Relaxed structures from a DFT study of CH2CHCH2 adsorbed on Co/Si-terminated CoSi2(110)

They can include metastable forms and reference structures, such as a clean host or a free molecule. Learned potentials proposed many of the starting structures, and made any amorphous part.

A slab (C3Co30H5Si60), relaxed in rev-vdW-DF2 with the first 54 atoms held:
98
Lattice="11.3475 0 0 -3.7825 10.6985 0 0 0 22.5" pbc="T T F"
Co 0 0 6
Si 6.935 0.446 6
Si 9.456 1.337 6
Co 5.043 1.783 6
Si 0.63 2.229 6
Si 3.152 3.12 6
Co -1.261 3.566 6
Si 5.674 4.012 6
Si 8.195 4.904 6
Co 3.783 5.349 6
Si -0.63 5.795 6
Si 1.891 6.687 6
Co -2.522 7.132 6
Si 4.413 7.578 6
Si 6.935 8.47 6
Co 2.522 8.915 6
Si -1.891 9.361 6
Si 0.63 10.253 6
Si 1.261 0.446 7.891
Co 8.195 0.892 7.891
Si 3.783 1.337 7.891
Si 6.304 2.229 7.891
Co 1.891 2.675 7.891
Si 8.826 3.12 7.891
Si 0 4.012 7.891
Co 6.935 4.458 7.891
Si 2.522 4.904 7.891
Si 5.043 5.795 7.891
Co 0.63 6.241 7.891
Si 7.565 6.687 7.891
Si -1.261 7.578 7.891
Co 5.674 8.024 7.891
Si 1.261 8.47 7.891
Si 3.782 9.361 7.891
Co -0.63 9.807 7.891
Si 6.304 10.253 7.891
Co 0 0 9.783
Si 6.935 0.446 9.783
Si 9.456 1.337 9.783
Co 5.043 1.783 9.783
Si 0.63 2.229 9.783
Si 3.152 3.12 9.783
Co -1.261 3.566 9.783
Si 5.674 4.012 9.783
Si 8.195 4.904 9.783
Co 3.783 5.349 9.783
Si -0.63 5.795 9.783
Si 1.891 6.687 9.783
Co -2.522 7.132 9.783
Si 4.413 7.578 9.783
Si 6.935 8.47 9.783
Co 2.522 8.915 9.783
Si -1.891 9.361 9.783
Si 0.63 10.253 9.783
Co 8.173 0.891 11.601
Co 1.881 2.692 11.598
Co 6.98 4.434 11.613
Si 7.54 6.674 11.642
Co 5.663 8.03 11.625
Si 1.235 0.459 11.686
Si 3.783 1.368 11.703
Si 6.288 2.228 11.707
Si 2.552 4.886 11.693
Si 5.073 5.774 11.682
Si -1.272 7.595 11.687
Si 1.247 8.471 11.677
Si 3.767 9.366 11.691
Co -0.639 9.828 11.667
Si 6.29 10.269 11.683
Si 8.877 3.094 11.76
Si -0.043 3.978 11.791
Co 0.603 6.211 11.758
Si 2.052 6.711 13.416
Si 0.773 2.222 13.532
Co 8.731 7.134 13.477
Si 6.894 8.533 13.546
Co 2.525 8.921 13.546
Si -1.999 9.363 13.502
Si 0.665 10.278 13.508
Co 11.28 0.087 13.566
Si 6.939 0.472 13.577
Si 9.27 1.235 13.589
Co 5.032 1.831 13.572
Si 3.09 3.096 13.575
Si 5.809 4.041 13.584
Si 8.198 4.856 13.551
Co 3.857 5.308 13.555
Si -0.734 5.791 13.597
Si 4.458 7.577 13.555
Co 10.096 3.374 13.772
C -0.323 5.628 15.485
C -0.366 4.136 15.632
H 0.602 3.647 15.768
H 0.643 6.056 15.787
C 9.816 3.413 15.891
H -1.126 6.129 16.047
H 9.891 2.385 16.249
H 8.893 3.932 16.158

A slab (C3Co30H5Si60), relaxed in rev-vdW-DF2 with the first 54 atoms held:
98
Lattice="11.3475 0 0 -3.7825 10.6985 0 0 0 22.5" pbc="T T F"
Co 0 0 6
Si 6.935 0.446 6
Si 9.456 1.337 6
Co 5.043 1.783 6
Si 0.63 2.229 6
Si 3.152 3.12 6
Co -1.261 3.566 6
Si 5.674 4.012 6
Si 8.195 4.904 6
Co 3.783 5.349 6
Si -0.63 5.795 6
Si 1.891 6.687 6
Co -2.522 7.132 6
Si 4.413 7.578 6
Si 6.935 8.47 6
Co 2.522 8.915 6
Si -1.891 9.361 6
Si 0.63 10.253 6
Si 1.261 0.446 7.891
Co 8.195 0.892 7.891
Si 3.783 1.337 7.891
Si 6.304 2.229 7.891
Co 1.891 2.675 7.891
Si 8.826 3.12 7.891
Si 0 4.012 7.891
Co 6.935 4.458 7.891
Si 2.522 4.904 7.891
Si 5.043 5.795 7.891
Co 0.63 6.241 7.891
Si 7.565 6.687 7.891
Si -1.261 7.578 7.891
Co 5.674 8.024 7.891
Si 1.261 8.47 7.891
Si 3.782 9.361 7.891
Co -0.63 9.807 7.891
Si 6.304 10.253 7.891
Co 0 0 9.783
Si 6.935 0.446 9.783
Si 9.456 1.337 9.783
Co 5.043 1.783 9.783
Si 0.63 2.229 9.783
Si 3.152 3.12 9.783
Co -1.261 3.566 9.783
Si 5.674 4.012 9.783
Si 8.195 4.904 9.783
Co 3.783 5.349 9.783
Si -0.63 5.795 9.783
Si 1.891 6.687 9.783
Co -2.522 7.132 9.783
Si 4.413 7.578 9.783
Si 6.935 8.47 9.783
Co 2.522 8.915 9.783
Si -1.891 9.361 9.783
Si 0.63 10.253 9.783
Co 1.853 2.667 11.59
Co 6.971 4.468 11.602
Co 0.666 6.265 11.613
Co -0.621 9.812 11.613
Si 1.26 0.433 11.682
Si 3.744 1.35 11.669
Si 6.279 2.295 11.656
Si 8.845 3.138 11.696
Si -0.007 4.046 11.688
Si 2.506 4.875 11.659
Si 5.066 5.746 11.68
Si 7.604 6.682 11.698
Si -1.229 7.581 11.691
Si 1.285 8.488 11.738
Si 3.766 9.344 11.722
Si 6.293 10.248 11.681
Co 8.159 0.886 11.756
Co 5.64 8 11.768
Si 6.685 0.487 13.431
Si 7.105 8.495 13.421
Co 0.022 0.001 13.543
Si 9.576 1.413 13.463
Co 4.939 1.968 13.523
Co 3.811 5.088 13.495
Si 0.627 2.258 13.562
Si 2.876 3.002 13.65
Co -1.251 3.647 13.557
Si 5.873 4.076 13.614
Si 8.167 4.913 13.551
Si -0.455 5.856 13.601
Si 1.925 6.602 13.565
Co -2.432 7.113 13.566
Si 4.359 7.358 13.601
Si -1.813 9.373 13.57
Si 0.516 10.346 13.577
Co 2.508 8.967 13.672
C 3.385 10.053 15.296
H 4.425 10.418 15.268
C 4.497 7.765 15.483
C 3.269 8.632 15.54
H 5.414 8.292 15.783
H 2.711 10.685 15.887
H 4.403 6.844 16.074
H 2.437 8.297 16.167

A slab (C3Co30H5Si60), relaxed in rev-vdW-DF2 with the first 54 atoms held:
98
Lattice="11.3475 0 0 -3.7825 10.6985 0 0 0 22.5" pbc="T T F"
Co 0 0 6
Si 6.935 0.446 6
Si 9.456 1.337 6
Co 5.043 1.783 6
Si 0.63 2.229 6
Si 3.152 3.12 6
Co -1.261 3.566 6
Si 5.674 4.012 6
Si 8.195 4.904 6
Co 3.783 5.349 6
Si -0.63 5.795 6
Si 1.891 6.687 6
Co -2.522 7.132 6
Si 4.413 7.578 6
Si 6.935 8.47 6
Co 2.522 8.915 6
Si -1.891 9.361 6
Si 0.63 10.253 6
Si 1.261 0.446 7.891
Co 8.195 0.892 7.891
Si 3.783 1.337 7.891
Si 6.304 2.229 7.891
Co 1.891 2.675 7.891
Si 8.826 3.12 7.891
Si 0 4.012 7.891
Co 6.935 4.458 7.891
Si 2.522 4.904 7.891
Si 5.043 5.795 7.891
Co 0.63 6.241 7.891
Si 7.565 6.687 7.891
Si -1.261 7.578 7.891
Co 5.674 8.024 7.891
Si 1.261 8.47 7.891
Si 3.782 9.361 7.891
Co -0.63 9.807 7.891
Si 6.304 10.253 7.891
Co 0 0 9.783
Si 6.935 0.446 9.783
Si 9.456 1.337 9.783
Co 5.043 1.783 9.783
Si 0.63 2.229 9.783
Si 3.152 3.12 9.783
Co -1.261 3.566 9.783
Si 5.674 4.012 9.783
Si 8.195 4.904 9.783
Co 3.783 5.349 9.783
Si -0.63 5.795 9.783
Si 1.891 6.687 9.783
Co -2.522 7.132 9.783
Si 4.413 7.578 9.783
Si 6.935 8.47 9.783
Co 2.522 8.915 9.783
Si -1.891 9.361 9.783
Si 0.63 10.253 9.783
Co 8.159 0.868 11.613
Co 1.854 2.664 11.602
Co 6.973 4.465 11.59
Co 5.664 8.019 11.613
Si 1.222 0.451 11.698
Si 3.76 1.386 11.68
Si 6.32 2.258 11.66
Si 8.833 3.086 11.689
Si -0.019 3.994 11.696
Si 2.547 4.838 11.656
Si 5.082 5.783 11.668
Si 7.567 6.699 11.682
Si -1.249 7.583 11.681
Si 1.278 8.486 11.722
Si 3.758 9.343 11.738
Si 6.272 10.25 11.691
Co 0.667 6.246 11.756
Co -0.597 9.831 11.768
Si 2.142 6.645 13.43
Si -2.061 9.336 13.421
Co 5.015 2.046 13.495
Co 3.888 5.163 13.522
Si -0.75 5.719 13.463
Co 8.804 7.132 13.543
Co 11.258 0.02 13.567
Si 6.902 0.53 13.565
Si 9.28 1.276 13.601
Si 0.659 2.219 13.551
Si 2.952 3.056 13.615
Co 10.077 3.486 13.558
Si 8.199 4.875 13.562
Si 4.529 7.485 13.576
Si 6.856 8.459 13.57
Si 0.685 10.474 13.6
Si 5.952 4.13 13.652
Co 2.537 8.863 13.672
H 0.617 7.417 15.265
C 1.658 7.778 15.293
C 1.778 9.198 15.539
C 0.552 10.068 15.482
H -0.366 9.543 15.784
H 2.329 7.146 15.888
H 4.432 0.291 16.072
H 2.611 9.529 16.167

A slab (C3Co30H5Si60), relaxed in rev-vdW-DF2 with the first 54 atoms held:
98
Lattice="11.3475 0 0 -3.7825 10.6985 0 0 0 22.5" pbc="T T F"
Co 0 0 6
Si 6.935 0.446 6
Si 9.456 1.337 6
Co 5.043 1.783 6
Si 0.63 2.229 6
Si 3.152 3.12 6
Co -1.261 3.566 6
Si 5.674 4.012 6
Si 8.195 4.904 6
Co 3.783 5.349 6
Si -0.63 5.795 6
Si 1.891 6.687 6
Co -2.522 7.132 6
Si 4.413 7.578 6
Si 6.935 8.47 6
Co 2.522 8.915 6
Si -1.891 9.361 6
Si 0.63 10.253 6
Si 1.261 0.446 7.891
Co 8.195 0.892 7.891
Si 3.783 1.337 7.891
Si 6.304 2.229 7.891
Co 1.891 2.675 7.891
Si 8.826 3.12 7.891
Si 0 4.012 7.891
Co 6.935 4.458 7.891
Si 2.522 4.904 7.891
Si 5.043 5.795 7.891
Co 0.63 6.241 7.891
Si 7.565 6.687 7.891
Si -1.261 7.578 7.891
Co 5.674 8.024 7.891
Si 1.261 8.47 7.891
Si 3.782 9.361 7.891
Co -0.63 9.807 7.891
Si 6.304 10.253 7.891
Co 0 0 9.783
Si 6.935 0.446 9.783
Si 9.456 1.337 9.783
Co 5.043 1.783 9.783
Si 0.63 2.229 9.783
Si 3.152 3.12 9.783
Co -1.261 3.566 9.783
Si 5.674 4.012 9.783
Si 8.195 4.904 9.783
Co 3.783 5.349 9.783
Si -0.63 5.795 9.783
Si 1.891 6.687 9.783
Co -2.522 7.132 9.783
Si 4.413 7.578 9.783
Si 6.935 8.47 9.783
Co 2.522 8.915 9.783
Si -1.891 9.361 9.783
Si 0.63 10.253 9.783
Co 8.227 0.894 11.634
Si 6.333 2.224 11.642
Co 6.872 4.463 11.613
Co 0.658 6.238 11.593
Co 5.688 8.009 11.611
Si 6.291 10.229 11.645
Si 1.248 0.456 11.714
Si 3.779 1.312 11.677
Si 8.781 3.148 11.665
Si -0.025 4.033 11.726
Si 2.536 4.913 11.733
Si 4.991 5.799 11.73
Si 7.564 6.661 11.678
Si -1.263 7.534 11.698
Si 1.29 8.475 11.683
Si 3.795 9.354 11.691
Co -0.649 9.776 11.685
Co 1.884 2.689 11.774
Co 5.162 1.746 13.467
Si 3.29 3.078 13.534
Co 9.889 3.788 13.526
Si 1.785 6.738 13.534
Si 4.52 7.6 13.548
Si -2.018 9.256 13.487
Si 0.73 10.254 13.47
Co 7.465 10.639 13.489
Si 7.018 0.405 13.553
Si 9.432 1.458 13.581
Si 0.443 2.271 13.586
Si 5.615 4.038 13.574
Si -0.483 5.888 13.593
Co 8.833 6.953 13.558
Si 6.939 8.361 13.583
Co 2.581 8.877 13.579
Si 7.871 4.858 13.666
Co 3.656 5.442 13.695
C 2.562 3.153 15.301
C 2.661 4.673 15.323
C 1.172 2.536 15.363
H 1.697 5.134 15.584
H 1.215 1.531 15.815
H 3.26 2.689 16.016
H 0.465 3.134 15.965
H 3.45 5.054 15.995

A slab (C3Co30H5Si60), relaxed in rev-vdW-DF2 with the first 54 atoms held:
98
Lattice="11.3475 0 0 -3.7825 10.6985 0 0 0 22.5" pbc="T T F"
Co 0 0 6
Si 6.935 0.446 6
Si 9.456 1.337 6
Co 5.043 1.783 6
Si 0.63 2.229 6
Si 3.152 3.12 6
Co -1.261 3.566 6
Si 5.674 4.012 6
Si 8.195 4.904 6
Co 3.783 5.349 6
Si -0.63 5.795 6
Si 1.891 6.687 6
Co -2.522 7.132 6
Si 4.413 7.578 6
Si 6.935 8.47 6
Co 2.522 8.915 6
Si -1.891 9.361 6
Si 0.63 10.253 6
Si 1.261 0.446 7.891
Co 8.195 0.892 7.891
Si 3.783 1.337 7.891
Si 6.304 2.229 7.891
Co 1.891 2.675 7.891
Si 8.826 3.12 7.891
Si 0 4.012 7.891
Co 6.935 4.458 7.891
Si 2.522 4.904 7.891
Si 5.043 5.795 7.891
Co 0.63 6.241 7.891
Si 7.565 6.687 7.891
Si -1.261 7.578 7.891
Co 5.674 8.024 7.891
Si 1.261 8.47 7.891
Si 3.782 9.361 7.891
Co -0.63 9.807 7.891
Si 6.304 10.253 7.891
Co 0 0 9.783
Si 6.935 0.446 9.783
Si 9.456 1.337 9.783
Co 5.043 1.783 9.783
Si 0.63 2.229 9.783
Si 3.152 3.12 9.783
Co -1.261 3.566 9.783
Si 5.674 4.012 9.783
Si 8.195 4.904 9.783
Co 3.783 5.349 9.783
Si -0.63 5.795 9.783
Si 1.891 6.687 9.783
Co -2.522 7.132 9.783
Si 4.413 7.578 9.783
Si 6.935 8.47 9.783
Co 2.522 8.915 9.783
Si -1.891 9.361 9.783
Si 0.63 10.253 9.783
Co 8.184 0.897 11.625
Co 6.911 4.457 11.601
Co 0.619 6.258 11.597
Co 5.719 8.001 11.613
Si 6.279 10.242 11.642
Si 1.25 0.462 11.687
Si 3.768 1.338 11.677
Si 6.289 2.233 11.691
Co 1.883 2.695 11.669
Si 8.812 3.137 11.682
Si -0.026 4.026 11.687
Si 2.522 4.935 11.703
Si 5.026 5.795 11.707
Si 1.292 8.451 11.693
Si 3.812 9.341 11.682
Si 7.615 6.659 11.759
Si -1.305 7.543 11.793
Co -0.658 9.777 11.759
Si 0.793 10.277 13.415
Co 11.255 0 13.478
Si 9.416 1.4 13.546
Co 5.047 1.788 13.545
Si 0.52 2.23 13.501
Si 3.189 3.148 13.507
Si -0.489 5.79 13.533
Si 6.939 8.423 13.549
Si 6.982 0.444 13.557
Co 10.018 3.654 13.566
Si 5.676 4.039 13.577
Si 8.007 4.799 13.588
Co 3.77 5.4 13.572
Si 1.826 6.663 13.575
Si 4.551 7.609 13.585
Co 2.597 8.873 13.555
Si -1.992 9.355 13.599
Co 8.831 6.936 13.773
C -1.567 9.177 15.484
C -1.644 7.685 15.638
H -0.688 7.177 15.791
H -0.587 9.578 15.772
C 8.52 6.989 15.888
H 7.605 7.528 16.142
H -2.349 9.699 16.056
H 8.568 5.962 16.253
